Relaxed surfaces of SrPb2Bi2 (Cmcm)

Miller indices refer to the conventional cell with roughly a = 4.8 Å, b = 27.8 Å, c = 4.9 Å. A slab's termination, or an adsorbate's site, needn't be the most stable one. Unless it was free, the lattice is the bulk crystal's, which may come from another functional.

A (010) slab (4 Bi, 4 Pb and 2 Sr atoms), relaxed in r2SCAN+rVV10:
10
Lattice="4.7878 0 0 0 4.8039 0 0 0 26.9622" pbc="T T F"
Pb 1.197 0 7.77
Pb 3.591 2.402 7.766
Bi 1.197 2.402 9.971
Sr 3.591 0 10.894
Bi 1.197 0 13.482
Bi 3.591 2.402 13.48
Sr 1.197 2.402 16.069
Bi 3.591 0 16.991
Pb 1.197 0 19.196
Pb 3.591 2.402 19.192

A (151) slab (16 Bi, 16 Pb and 8 Sr atoms), relaxed in r2SCAN+rVV10:
40
Lattice="6.7824 0 0 1.7241 16.4806 0 0 0 24.7523" pbc="T T F"
Bi 0.896 7.759 7.386
Pb 2.549 5.172 7.716
Pb 5.898 5.215 7.683
Pb 4.179 1.561 8.023
Pb 0.617 2.025 8.041
Sr 4.269 8.588 8.01
Bi 6.151 11.557 8.222
Bi 2.432 11.622 8.291
Sr 4.34 14.623 8.297
Bi 7.746 15.487 8.379
Bi 4.212 6.126 10.368
Pb 2.476 3.206 10.564
Pb 5.799 3.347 10.618
Sr 0.831 6.975 10.79
Bi 2.739 10.054 10.873
Bi 5.836 10.099 10.873
Pb 0.827 0.071 10.997
Sr 7.659 13.131 11.05
Pb 4.205 0.188 11.052
Bi 4.271 13.796 11.553
Bi 0.855 4.429 13.199
Pb 5.98 1.557 13.7
Sr 4.25 5.094 13.703
Pb 2.576 1.674 13.755
Bi 6.073 8.126 13.879
Bi 2.387 8.171 13.88
Sr 4.296 11.25 13.963
Pb 6.11 14.878 14.134
Pb 2.651 15.019 14.188
Bi 7.697 12.099 14.384
Bi 4.163 2.738 16.374
Sr 0.787 3.602 16.455
Bi 2.695 6.603 16.461
Bi 5.758 6.668 16.53
Pb 6.006 0.184 16.729
Sr 7.64 9.637 16.742
Pb 4.51 16.2 16.711
Pb 2.578 13.053 17.036
Pb 6.011 13.01 17.069
Bi 4.23 10.466 17.367

A (021) slab (12 Bi, 12 Pb and 6 Sr atoms), relaxed in r2SCAN+rVV10:
30
Lattice="4.8039 0 0 -2.4019 14.9217 0 0 0 29.0656" pbc="T T F"
Bi 2.402 0.477 7.57
Pb 2.402 13.356 7.948
Bi 2.402 4.993 9.059
Pb 0 10.854 9.381
Sr 0 2.207 9.551
Pb 0 14.149 10.382
Sr 2.402 8.07 10.468
Bi 0 5.393 11.005
Pb 2.402 11.867 11.322
Bi 2.402 2.24 12.203
Bi 0 9.666 12.308
Pb 0 0.074 12.873
Bi 2.402 6.361 13.584
Pb 0 12.472 13.967
Sr 0 3.785 14.235
Sr 2.402 9.6 14.831
Pb 2.402 0.914 15.098
Bi 0 7.025 15.482
Pb 2.402 13.312 16.192
Bi 2.402 3.72 16.758
Bi 0 11.145 16.862
Pb 0 1.518 17.744
Bi 2.402 7.993 18.061
Sr 0 5.315 18.597
Pb 0 14.158 18.684
Sr 2.402 11.178 19.515
Pb 2.402 2.532 19.684
Bi 0 8.393 20.007
Pb 0 0.029 21.118
Bi 0 12.909 21.496

A (191) slab (20 Bi, 20 Pb and 10 Sr atoms), relaxed in r2SCAN+rVV10 with the first 22 atoms held:
50
Lattice="6.7824 0 0 1.7469 20.7993 0 0 0 28.4916" pbc="T T F"
Bi 4.293 7.003 11.927
Bi 0.902 7.03 11.956
Pb 2.626 18.912 12.308
Pb 6.017 19.005 12.409
Sr 2.603 10.021 12.69
Bi 2.58 0.949 12.876
Bi 5.994 10.596 13.311
Sr 5.972 1.524 13.497
Pb 4.304 13.34 13.779
Pb 7.696 13.433 13.879
Bi 0.891 4.515 14.231
Bi 4.282 4.542 14.26
Pb 6.006 16.424 14.613
Pb 2.615 16.517 14.713
Sr 5.983 7.533 14.994
Bi 7.707 19.26 15.18
Bi 2.592 8.108 15.615
Sr 4.316 19.836 15.801
Pb 7.684 10.852 16.083
Pb 4.293 10.945 16.183
Bi 4.27 2.027 16.535
Bi 0.879 2.054 16.565
Pb 0.833 3.041 7.766
Pb 4.315 3.034 7.777
Bi 2.579 5.53 8.081
Sr 5.98 6.311 8.896
Bi 4.439 9.284 9.742
Bi 7.522 9.267 9.748
Pb 0.945 0.638 10.045
Pb 4.28 0.614 10.075
Sr 6.042 12.385 10.514
Bi 5.978 3.267 10.582
Bi 2.644 13.108 10.866
Sr 2.593 4.007 11.196
Pb 7.586 15.71 11.56
Pb 4.154 15.832 11.613
Pb 2.765 14.025 16.879
Pb 6.115 14.147 16.931
Sr 2.58 5.051 17.295
Bi 4.275 16.749 17.626
Bi 5.976 5.791 17.91
Sr 7.66 17.471 17.978
Pb 0.892 8.443 18.417
Pb 4.228 8.419 18.446
Bi 2.48 20.573 18.749
Bi 6.18 20.59 18.744
Sr 5.974 2.746 19.596
Bi 2.593 3.527 20.41
Pb 0.858 6.023 20.714
Pb 4.339 6.017 20.726

A (171) slab (16 Bi, 16 Pb and 8 Sr atoms), relaxed in r2SCAN+rVV10 with the first 14 atoms held:
40
Lattice="6.7824 0 0 -1.6557 18.4556 0 0 0 25.4327" pbc="T T F"
Sr 4.316 18.149 11.05
Bi 0.891 2.752 11.405
Bi 4.282 2.782 11.431
Sr 5.983 5.841 11.785
Bi 2.592 6.49 12.33
Pb 0.902 9.27 12.451
Pb 4.293 9.375 12.539
Pb 2.603 12.434 12.894
Pb -0.788 12.539 12.982
Bi 4.304 15.319 13.103
Sr 0.913 15.968 13.647
Bi 0.879 0.602 14.028
Bi 4.27 0.571 14.002
Sr 2.58 3.66 14.382
Bi 5.997 0.808 7.775
Pb -0.669 16.773 7.778
Pb 2.581 16.766 7.776
Sr 2.621 1.705 8.449
Bi 1.005 4.688 8.977
Bi 4.137 4.727 9.018
Sr 2.613 7.883 9.323
Bi 5.998 8.649 9.567
Pb 4.189 11.312 10
Pb 0.735 11.447 10.044
Pb -0.773 14.675 10.288
Pb 2.611 14.719 10.302
Bi 0.929 17.464 10.521
Bi 5.967 4.345 14.911
Pb 0.887 7.134 15.144
Pb 4.285 7.09 15.131
Pb -0.621 10.362 15.389
Pb 2.707 10.497 15.432
Bi 0.899 13.159 15.866
Sr 4.283 13.926 16.11
Bi 2.759 17.082 16.414
Bi -0.892 17.121 16.456
Sr 5.931 1.648 16.984
Bi 2.555 2.545 17.658
Pb 0.783 5.036 17.654
Pb 4.316 5.043 17.656

A (101) slab (28 Bi, 28 Pb and 14 Sr atoms), relaxed in r2SCAN+rVV10:
70
Lattice="6.7824 0 0 0 28.2655 0 0 0 25.5735" pbc="T T F"
Bi 0.116 4.342 7.74
Bi 3.508 9.791 7.74
Pb 0.472 15.366 7.73
Pb 3.863 27.033 7.73
Sr 3.552 4.398 7.864
Sr 0.16 9.735 7.864
Pb 3.934 15.481 8.004
Bi 4.529 20.847 8.014
Bi 1.137 21.551 8.014
Pb 0.543 26.917 8.004
Pb 5.744 1.658 9.122
Pb 2.352 12.475 9.122
Bi 5.759 17.846 9.09
Bi 2.368 24.552 9.09
Pb 2.281 1.214 9.339
Pb 5.672 12.918 9.339
Bi 6.195 6.87 9.445
Bi 2.804 7.263 9.445
Sr 2.363 18.501 9.435
Sr 5.754 23.898 9.435
Pb 0.907 15.39 10.913
Pb 4.299 27.008 10.913
Bi 0.871 21.211 11.008
Bi 4.262 21.188 11.008
Bi 4.147 3.58 11.102
Bi 0.756 10.553 11.102
Sr 0.776 4.274 11.201
Sr 4.167 9.858 11.201
Pb 4.305 15.577 11.187
Pb 0.914 26.821 11.187
Pb 2.535 1.231 12.787
Pb 5.926 1.182 12.787
Bi 5.926 6.979 12.787
Bi 2.535 7.154 12.787
Pb 5.926 12.902 12.787
Pb 2.535 12.95 12.787
Bi 2.535 17.891 12.787
Sr 5.926 18.566 12.787
Sr 2.535 23.832 12.787
Bi 5.926 24.508 12.787
Sr 4.294 4.274 14.372
Sr 0.903 9.858 14.372
Pb 0.765 15.577 14.386
Pb 4.156 26.821 14.386
Bi 0.923 3.58 14.471
Bi 4.314 10.553 14.471
Bi 0.807 21.188 14.566
Bi 4.199 21.211 14.566
Pb 4.162 15.39 14.66
Pb 0.771 27.008 14.66
Bi 5.657 6.87 16.129
Bi 2.266 7.263 16.129
Sr 2.707 18.501 16.138
Sr 6.098 23.898 16.138
Pb 2.789 1.214 16.235
Pb 6.18 12.918 16.235
Pb 6.108 1.658 16.452
Pb 2.717 12.475 16.452
Bi 6.093 17.846 16.484
Bi 2.702 24.552 16.484
Pb 1.135 15.481 17.57
Bi 0.541 20.847 17.559
Bi 3.932 21.551 17.559
Pb 4.527 26.917 17.57
Sr 1.518 4.398 17.709
Sr 4.909 9.735 17.709
Bi 4.953 4.342 17.834
Bi 1.562 9.791 17.834
Pb 4.598 15.366 17.844
Pb 1.207 27.033 17.844

A (131) slab (16 Bi, 16 Pb and 8 Sr atoms), relaxed in r2SCAN+rVV10:
40
Lattice="6.7824 0 0 -1.6785 15.0203 0 0 0 27.5308" pbc="T T F"
Pb 4.482 0.506 7.837
Pb 0.931 0.562 7.855
Bi 4.469 12.908 8.337
Sr 1.055 12.225 8.631
Bi 4.238 5.281 9.187
Bi 2.489 9.022 9.191
Bi -0.628 9.177 9.25
Sr 0.798 6.095 9.744
Pb 5.897 2.754 9.927
Pb 2.483 2.86 10.003
Pb -1.032 14.431 10.89
Pb 2.279 14.933 10.976
Sr 4.236 11.225 11.478
Bi 0.829 11.948 11.973
Bi 2.69 8.227 12.125
Bi 5.847 8.224 12.142
Bi 0.906 4.248 12.607
Sr 4.278 5.104 12.709
Pb 5.918 1.538 13.15
Pb 2.451 1.565 13.353
Pb 2.653 13.455 14.178
Pb -0.814 13.483 14.38
Sr 0.826 9.916 14.821
Bi 4.198 10.772 14.924
Bi -0.743 6.797 15.389
Bi 2.414 6.794 15.406
Bi 4.274 3.072 15.558
Sr 0.868 3.795 16.053
Pb 2.825 0.087 16.555
Pb 6.135 0.59 16.641
Pb 2.621 12.16 17.528
Pb -0.793 12.267 17.604
Sr 4.306 8.925 17.787
Bi 5.732 5.844 18.281
Bi 2.615 5.999 18.339
Bi 0.866 9.74 18.344
Sr 4.049 2.796 18.9
Bi 0.635 2.112 19.194
Pb 0.622 14.514 19.694
Pb 4.173 14.458 19.676

A (131) slab (24 Bi, 24 Pb and 12 Sr atoms), relaxed in r2SCAN+rVV10:
60
Lattice="6.7824 0 0 -1.6785 15.0203 0 0 0 33.9123" pbc="T T F"
Pb 0.972 0.617 7.755
Pb 4.513 0.636 7.762
Bi 4.444 13.045 8.398
Sr 1.055 12.241 8.516
Bi 4.321 5.305 9.201
Bi 2.554 9.089 9.162
Bi -0.559 9.206 9.203
Sr 0.894 6.141 9.719
Pb 6.012 2.78 9.914
Pb 2.619 2.837 9.977
Pb -0.788 14.527 10.869
Pb 2.546 14.889 10.928
Sr 4.342 11.218 11.453
Bi 0.934 11.914 11.833
Bi -0.829 8.172 12.123
Bi 2.747 8.227 12.127
Bi 0.93 4.23 12.542
Sr 4.313 5.106 12.738
Pb 6.004 1.521 13.235
Pb 2.602 1.623 13.312
Pb 2.638 13.407 14.136
Pb -0.801 13.505 14.183
Sr 0.865 9.887 14.705
Bi 4.245 10.711 14.939
Bi 2.659 6.86 15.447
Bi 5.809 6.922 15.48
Bi 4.293 3.113 15.664
Sr 0.887 3.879 15.998
Pb 2.589 0.364 16.554
Pb 5.952 0.502 16.576
Pb -0.871 12.221 17.336
Pb 2.492 12.36 17.358
Sr 4.194 8.844 17.914
Bi 0.788 9.61 18.248
Bi 6.054 5.802 18.432
Bi 2.422 5.864 18.465
Bi 0.836 2.013 18.973
Sr 4.216 2.837 19.207
Pb 4.204 14.239 19.729
Pb 0.765 14.336 19.777
Pb 2.479 11.101 20.6
Pb -0.923 11.203 20.678
Sr 0.768 7.618 21.174
Bi 4.151 8.494 21.371
Bi 2.334 4.496 21.785
Bi 5.91 4.552 21.79
Bi 4.147 0.81 22.079
Sr 0.739 1.506 22.459
Pb 0.857 12.855 22.984
Pb 4.19 13.217 23.044
Pb 2.462 9.887 23.936
Pb -0.931 9.943 23.998
Sr 4.187 6.582 24.193
Bi 5.64 3.517 24.71
Bi 0.76 7.419 24.711
Bi 2.527 3.635 24.751
Sr 4.026 0.482 25.396
Bi -1.042 14.698 25.514
Pb 0.569 12.088 26.151
Pb 4.109 12.106 26.157

A (111) slab (16 Bi, 16 Pb and 8 Sr atoms), relaxed in r2SCAN+rVV10:
40
Lattice="6.7824 0 0 1.7013 14.2341 0 0 0 28.2509" pbc="T T F"
Bi 4.275 10.854 7.742
Sr 7.649 9.895 8.01
Pb 2.665 1.379 8.468
Pb 5.923 1.402 8.516
Bi 2.461 6.947 9.3
Bi 6.159 6.977 9.3
Pb 5.952 12.823 9.519
Pb 2.583 12.782 9.565
Bi 4.247 3.501 10.156
Sr 0.871 4.169 10.533
Sr 4.296 9.585 10.958
Bi 7.672 10.333 11.289
Pb 2.458 0.927 11.733
Pb 5.876 1.111 11.82
Bi 5.866 6.742 12.348
Bi 2.735 6.835 12.358
Pb 2.558 12.385 13.019
Pb 5.938 12.53 12.963
Bi 0.823 3.081 13.774
Sr 4.221 3.919 13.759
Sr 7.62 9.103 14.492
Bi 4.235 9.941 14.477
Pb 2.5 0.637 15.232
Pb 5.903 0.492 15.288
Bi 2.323 6.187 15.893
Bi 5.974 6.28 15.902
Pb 5.964 11.911 16.431
Pb 2.6 12.095 16.518
Bi 4.169 2.689 16.962
Sr 0.762 3.437 17.293
Sr 4.187 8.853 17.718
Bi 7.594 9.522 18.095
Pb 2.475 0.24 18.685
Pb 5.889 0.199 18.731
Bi 5.681 6.045 18.951
Bi 2.597 6.075 18.951
Pb 5.917 11.62 19.735
Pb 2.393 11.643 19.782
Sr 4.192 3.127 20.241
Bi 0.783 2.169 20.509

A (111) slab (24 Bi, 24 Pb and 12 Sr atoms), relaxed in r2SCAN+rVV10:
60
Lattice="6.7824 0 0 1.7013 14.2341 0 0 0 34.9849" pbc="T T F"
Bi 4.394 10.906 7.734
Sr 7.763 9.904 7.988
Pb 2.803 1.459 8.372
Pb 6.025 1.516 8.433
Bi 2.561 6.977 9.308
Bi 6.272 7.015 9.291
Pb 2.689 12.849 9.501
Pb 6.079 12.892 9.473
Bi 4.335 3.546 10.139
Sr 0.963 4.207 10.503
Sr 4.386 9.588 10.945
Bi 7.768 10.405 11.25
Pb 2.599 0.921 11.636
Pb 6.022 1.14 11.738
Bi 5.959 6.727 12.387
Bi 2.822 6.819 12.395
Pb 2.676 12.424 13
Pb 6.04 12.554 12.951
Bi 0.915 3.108 13.743
Sr 4.313 3.934 13.817
Sr 7.719 9.098 14.434
Bi 4.326 9.994 14.453
Pb 5.966 0.557 15.127
Pb 2.616 0.705 15.132
Bi 2.397 6.21 15.908
Bi 6.063 6.334 15.907
Pb 5.976 11.945 16.415
Pb 2.594 12.074 16.448
Bi 4.195 2.67 17.109
Sr 0.795 3.456 17.254
Sr 4.24 8.758 17.731
Bi 7.623 9.545 17.876
Pb 2.441 0.14 18.537
Pb 5.842 0.269 18.569
Bi 5.755 5.88 19.078
Bi 2.638 6.004 19.077
Pb 2.419 11.509 19.853
Pb 5.852 11.657 19.858
Bi 0.709 2.22 20.532
Sr 4.099 3.116 20.551
Sr 7.504 8.28 21.168
Bi 4.12 9.107 21.242
Pb 7.479 13.895 22.034
Pb 4.061 14.024 21.985
Bi 2.214 5.395 22.59
Bi 5.858 5.487 22.598
Pb 5.796 11.074 23.247
Pb 2.436 11.293 23.349
Bi 4.05 1.809 23.735
Sr 0.649 2.626 24.04
Sr 4.072 8.007 24.482
Bi 7.483 8.668 24.846
Pb 4.047 13.6 25.484
Pb 7.44 13.557 25.512
Bi 2.474 5.237 25.677
Bi 5.546 5.199 25.693
Pb 5.793 10.698 26.552
Pb 2.232 10.755 26.613
Sr 4.055 2.311 26.997
Bi 0.642 1.309 27.251

A (2 10 1) slab (28 Bi, 28 Pb and 14 Sr atoms), relaxed in r2SCAN+rVV10:
70
Lattice="10.713 0 0 -5.3277 17.7473 0 0 0 26.537" pbc="T T F"
Pb 5.367 11.608 7.416
Pb -4.189 14.828 7.838
Bi 7.481 9.425 7.957
Bi 3.286 4.86 8.126
Pb -2.082 12.26 8.102
Bi 2.032 0.633 8.17
Sr 4.448 8.035 8.186
Pb -1.225 16.096 8.435
Sr 5.2 1.968 8.775
Bi 6.178 5.248 8.942
Pb 0.956 13.018 9.052
Pb 2.141 16.499 9.487
Sr -0.116 9.296 9.575
Bi 3.087 10.731 9.551
Bi -0.959 6.016 9.736
Bi 8.501 1.894 9.806
Pb 4.194 13.784 9.853
Pb 5.282 17.264 10.169
Sr 1.047 3.189 10.437
Bi 2.032 6.524 10.494
Pb -3.199 14.447 10.839
Pb 3.179 0.088 11.145
Sr 6.392 10.519 11.094
Bi -1.126 12.033 11.289
Bi 5.558 7.128 11.405
Pb -0.011 15.168 11.626
Bi 4.283 3.234 11.783
Pb 6.479 0.823 12.051
Bi -2.132 7.679 12.05
Sr 7.593 4.381 12.178
Pb 3.201 15.746 12.646
Sr 2.109 11.916 12.674
Bi 1.23 8.605 12.914
Bi 5.26 13.268 12.906
Pb 9.652 1.299 13.147
Pb -4.266 16.449 13.39
Bi 0.126 4.48 13.631
Bi 4.155 9.143 13.623
Pb 2.184 2.001 13.891
Sr 3.276 5.832 13.863
Sr -2.207 13.366 14.359
Bi 7.518 10.069 14.487
Pb -1.094 16.924 14.486
Bi 1.102 14.513 14.754
Pb 5.397 2.579 14.911
Bi -0.172 10.62 15.132
Bi 6.511 5.714 15.248
Sr -1.007 7.228 15.443
Pb 2.206 17.659 15.392
Pb 8.585 3.3 15.698
Bi 3.354 11.223 16.043
Sr 4.339 14.558 16.1
Pb 0.104 0.483 16.368
Pb 1.191 3.963 16.684
Bi -3.115 15.853 16.731
Bi 6.344 11.732 16.801
Bi 2.298 7.017 16.986
Sr 5.502 8.451 16.962
Pb 3.244 1.248 17.05
Pb 4.429 4.729 17.485
Bi -0.793 12.5 17.595
Sr 0.185 15.779 17.762
Pb 6.611 1.652 18.102
Pb 7.467 5.487 18.435
Sr 0.938 9.712 18.351
Bi 2.1 12.887 18.411
Bi 3.354 17.114 18.367
Bi -2.095 8.323 18.58
Pb 9.574 2.919 18.699
Pb 0.019 6.139 19.121

A (2 10 1) slab (40 Bi, 40 Pb and 20 Sr atoms), relaxed in r2SCAN+rVV10:
100
Lattice="10.713 0 0 -5.3277 17.7473 0 0 0 31.666" pbc="T T F"
Pb 5.417 11.583 7.637
Pb -4.133 14.859 7.942
Bi 3.188 4.943 8.001
Bi 2.016 0.476 8.064
Bi 7.519 9.372 8.132
Sr 4.445 8.065 8.17
Pb -2.05 12.217 8.288
Pb -1.158 16.037 8.491
Sr 5.125 1.965 8.587
Bi 6.126 5.212 8.81
Pb 1.013 12.937 9.229
Pb 2.179 16.395 9.516
Bi 8.441 1.774 9.632
Bi -1.007 6.06 9.615
Sr -0.062 9.299 9.662
Bi 3.138 10.651 9.783
Pb 4.277 13.714 10.019
Sr 1 3.14 10.189
Pb 5.297 17.223 10.189
Bi 1.975 6.463 10.431
Pb -3.142 14.414 10.981
Pb 3.185 0.049 11.121
Sr 6.42 10.484 11.273
Bi 5.518 7.126 11.356
Bi -1.082 11.968 11.468
Bi 4.231 3.228 11.56
Pb 0.042 15.101 11.729
Pb 6.442 0.781 11.936
Sr 7.523 4.336 11.931
Bi -2.155 7.626 12.039
Pb 3.23 15.713 12.74
Pb 9.68 1.332 12.939
Sr 2.152 11.896 12.914
Bi 1.172 8.64 13.072
Bi 5.325 13.244 13.07
Bi 0.016 4.504 13.293
Pb -4.229 16.398 13.493
Pb 2.133 2.07 13.733
Sr 3.225 5.766 13.702
Bi 4.196 9.069 13.779
Pb -1.065 16.928 14.464
Sr -2.139 13.245 14.554
Pb 5.364 2.63 14.672
Bi 7.571 9.934 14.687
Bi 1.091 14.556 14.907
Bi 6.474 5.794 14.999
Pb 2.152 17.719 15.262
Sr -1.058 7.107 15.418
Bi -0.091 10.448 15.404
Pb 8.587 3.392 15.48
Pb 0.001 0.504 16.186
Sr 4.318 14.536 16.248
Bi 3.351 11.195 16.262
Pb 1.109 3.924 16.404
Bi -3.214 15.849 16.667
Bi 2.169 7.087 16.759
Pb 3.224 1.266 16.994
Bi 6.402 11.709 16.979
Sr 5.399 8.398 17.112
Pb 4.325 4.715 17.202
Pb 6.454 1.826 17.933
Bi -0.936 12.574 17.888
Sr 0.035 15.877 17.964
Pb 7.489 5.245 18.174
Bi 3.244 17.139 18.373
Bi -2.065 8.4 18.596
Bi 2.088 13.003 18.594
Pb 9.621 2.564 18.727
Sr 1.108 9.747 18.752
Pb 0.03 5.93 18.926
Bi 5.415 14.017 19.627
Pb 2.145 3.115 19.73
Sr -4.263 17.307 19.736
Pb 3.218 6.542 19.937
Bi 4.357 0.667 20.106
Bi 4.342 9.675 20.198
Bi -2.258 14.517 20.31
Sr -3.159 11.159 20.393
Pb 5.403 3.847 20.545
Pb 6.402 7.229 20.685
Bi 1.285 15.18 21.235
Sr 7.587 0.755 21.478
Pb 8.677 4.42 21.477
Pb -1.017 7.929 21.647
Bi 0.122 10.992 21.883
Bi 0.147 2.122 22.034
Sr 3.322 12.344 22.004
Bi 4.267 15.583 22.051
Pb 1.081 5.248 22.15
Pb 2.247 8.706 22.437
Bi -2.866 16.431 22.856
Sr 3.462 1.931 23.079
Pb 4.418 5.606 23.175
Pb 5.31 9.426 23.378
Bi 6.454 12.272 23.534
Sr -1.185 13.578 23.496
Bi 6.571 3.42 23.602
Pb 7.393 6.784 23.724
Bi 0.072 16.7 23.665
Pb -2.157 10.06 24.029

A (131) slab (32 Bi, 32 Pb and 16 Sr atoms), relaxed in r2SCAN+rVV10 with the first 28 atoms held:
80
Lattice="6.7824 0 0 -3.357 30.0407 0 0 0 28.1767" pbc="T T F"
Pb 5.937 1.496 12.131
Pb 4.259 16.517 12.131
Pb 2.546 1.625 12.177
Pb 0.868 16.645 12.177
Pb 2.558 13.395 12.809
Pb 0.879 28.416 12.809
Pb -0.834 13.524 12.855
Pb -2.512 28.544 12.855
Sr 0.856 9.948 13.37
Sr -0.822 24.968 13.37
Bi 4.248 10.744 13.657
Bi 2.569 25.764 13.657
Bi 2.546 6.917 14.082
Bi 5.937 6.955 14.095
Bi 0.868 21.937 14.082
Bi 4.259 21.975 14.095
Bi 4.236 3.128 14.52
Bi 2.558 18.148 14.52
Sr 0.845 3.924 14.806
Sr -0.834 18.945 14.806
Pb 2.535 0.348 15.321
Pb 0.856 15.368 15.321
Pb 5.926 0.477 15.368
Pb 4.248 15.497 15.368
Pb -0.845 12.247 16
Pb 2.546 12.375 16.046
Pb -2.523 27.267 16
Pb 0.868 27.396 16.046
Bi 2.653 20.335 8.015
Bi 1.052 24.018 7.972
Bi 4.317 5.464 8.089
Bi -1.854 24.763 8.281
Sr -0.762 21.173 8.504
Sr 0.906 6.265 8.736
Pb 2.564 2.97 8.764
Pb 5.991 2.956 8.801
Pb 0.893 17.891 8.808
Pb 4.327 17.856 8.848
Pb 4.167 0.082 9.693
Pb -0.807 14.551 9.72
Pb 2.464 14.955 9.744
Pb -2.447 29.748 9.717
Sr 2.532 26.326 10.222
Bi -0.853 27.107 10.205
Sr 4.318 11.125 10.359
Bi 0.923 11.981 10.389
Bi -2.465 23.141 10.838
Bi 1.177 23.255 10.915
Bi 5.847 8.039 11.1
Bi 2.723 8.088 11.112
Bi 0.875 4.238 11.348
Bi -0.807 19.27 11.322
Sr 2.586 20.099 11.544
Sr 4.257 5.039 11.598
Sr 4.219 8.793 16.633
Sr 2.548 23.853 16.579
Bi -0.852 24.654 16.828
Bi 0.83 9.622 16.855
Bi 4.082 20.804 17.065
Bi 0.958 20.853 17.076
Bi 5.628 5.637 17.262
Bi 2.488 5.752 17.338
Bi -0.9 16.911 17.788
Sr 2.487 17.767 17.818
Bi 0.876 1.785 17.971
Sr 4.273 2.566 17.954
Pb 4.341 13.938 18.432
Pb 0.83 14.341 18.457
Pb 2.638 28.81 18.484
Pb -0.887 29.184 18.46
Pb 2.479 11.036 19.328
Pb -0.871 11.001 19.369
Sr -0.883 22.627 19.44
Pb -2.541 25.923 19.413
Pb 0.814 25.936 19.376
Sr 0.785 7.72 19.672
Bi 1.877 4.129 19.896
Bi 2.488 23.428 20.088
Bi 5.753 4.874 20.204
Bi 4.152 8.557 20.162

A (061) slab (16 Bi, 16 Pb and 8 Sr atoms), relaxed in r2SCAN+rVV10 with the first 14 atoms held:
40
Lattice="4.8039 0 0 -2.4019 20.1505 0 0 0 28.6786" pbc="T T F"
Pb 0 6.644 12.486
Bi 0 9.898 12.592
Bi 2.402 19.839 12.729
Pb 0 2.943 12.834
Bi 2.402 15.736 13.486
Sr 2.402 12.198 13.667
Pb 2.402 8.254 14.263
Pb 2.402 4.745 14.416
Sr 2.402 0.801 15.011
Bi 0 17.414 15.193
Pb 0 10.056 15.844
Bi 0 13.311 15.95
Bi 0 3.101 16.087
Pb 0 6.355 16.192
Pb 0 18.239 7.778
Bi 0 10.989 8.573
Sr 0 14.372 8.611
Pb 0 3.331 9.161
Bi 2.402 16.699 9.163
Bi 0 6.438 9.268
Pb 2.402 19.896 9.488
Bi 2.402 12.307 10.11
Sr 2.402 8.852 10.303
Pb 2.402 4.872 10.843
Pb 2.402 1.489 11.017
Sr 0 17.658 11.622
Bi 0 14.253 12.069
Bi 2.402 18.897 16.61
Sr 2.402 15.491 17.057
Pb 2.402 11.51 17.662
Pb 2.402 8.127 17.835
Sr 2.402 4.147 18.376
Bi 2.402 0.691 18.568
Pb 0 13.253 19.191
Bi 0 6.561 19.411
Pb 0 9.667 19.517
Bi 0 16.451 19.516
Bi 0 2.01 20.106
Sr 2.402 18.777 20.068
Pb 2.402 14.91 20.9
